Relaxed structures from a DFT study of the etch step (*Ge)2(*GeCl)GeCl → (*Ge)2GeCl2 + *Ge (Cl moving from its neighbour; once the site has reacted with 1 Cl2) on bare Ge(100), with buckled dimers (p(2×2))

They can include metastable forms and reference structures, such as a clean host or a free molecule. Learned potentials proposed many of the starting structures, and made any amorphous part.

A slab (Cl2Ge56H16), relaxed in r2SCAN+rVV10 with the first 32 atoms held:
74
Lattice="11.3135 0 0 0 11.3135 0 0 0 25" pbc="T T F"
H 3.683 0.842 6.007
H 9.322 0.855 6
H 4.815 1.974 6.007
H 10.459 1.992 6
H 0.855 3.665 6
H 6.498 3.683 6.007
H 1.992 4.802 6
H 7.63 4.815 6.007
H 3.665 6.511 6
H 9.34 6.498 6.007
H 4.802 7.648 6
H 10.472 7.63 6.007
H 0.842 9.34 6.007
H 6.511 9.322 6
H 1.974 10.472 6.007
H 7.648 10.459 6
Ge 2.828 0 6.938
Ge 8.485 0 6.938
Ge 0 2.828 6.938
Ge 5.657 2.828 6.938
Ge 2.828 5.657 6.938
Ge 8.485 5.657 6.938
Ge 0 8.485 6.938
Ge 5.657 8.485 6.938
Ge 1.414 1.414 8.352
Ge 7.071 1.414 8.352
Ge 4.243 4.243 8.352
Ge 9.899 4.243 8.352
Ge 1.414 7.071 8.352
Ge 7.071 7.071 8.352
Ge 4.243 9.899 8.352
Ge 9.899 9.899 8.352
Ge 11.299 0.003 9.757
Ge 8.525 2.794 9.758
Ge 2.79 2.867 9.761
Ge 0.02 5.637 9.758
Ge 5.653 5.671 9.757
Ge 2.863 8.445 9.758
Ge 8.439 8.531 9.755
Ge 5.659 11.311 9.768
Ge 4.216 1.44 11.104
Ge 7.078 4.216 11.089
Ge 9.883 7.087 11.059
Ge 1.44 9.892 11.089
Ge 9.917 1.395 11.245
Ge 4.262 7.053 11.245
Ge 1.402 4.254 11.266
Ge 7.052 9.919 11.262
Ge 5.685 2.812 12.489
Ge 8.497 5.668 12.453
Ge 11.303 8.473 12.452
Ge 2.844 11.285 12.488
Ge 8.449 0.047 12.707
Ge 0.023 2.787 12.71
Ge 2.87 5.634 12.71
Ge 5.61 8.521 12.707
Ge 9.73 4.141 14.02
Ge 7.081 7.016 14.001
Ge 1.515 7.24 14.019
Ge 9.955 9.889 14
Ge 1.614 1.463 14.08
Ge 7.032 1.54 14.077
Ge 4.194 4.043 14.08
Ge 4.117 9.938 14.077
Ge 10.807 6.163 14.805
Ge 6.343 4.857 14.865
Ge 0.8 10.628 14.864
Ge 9.05 7.92 15.148
Ge 5.076 0.581 15.233
Ge 3.279 2.378 15.743
Ge 8.069 3.205 15.672
Ge 2.452 8.901 15.672
Cl 5.789 11.18 17.191
Cl 8.765 8.205 17.286
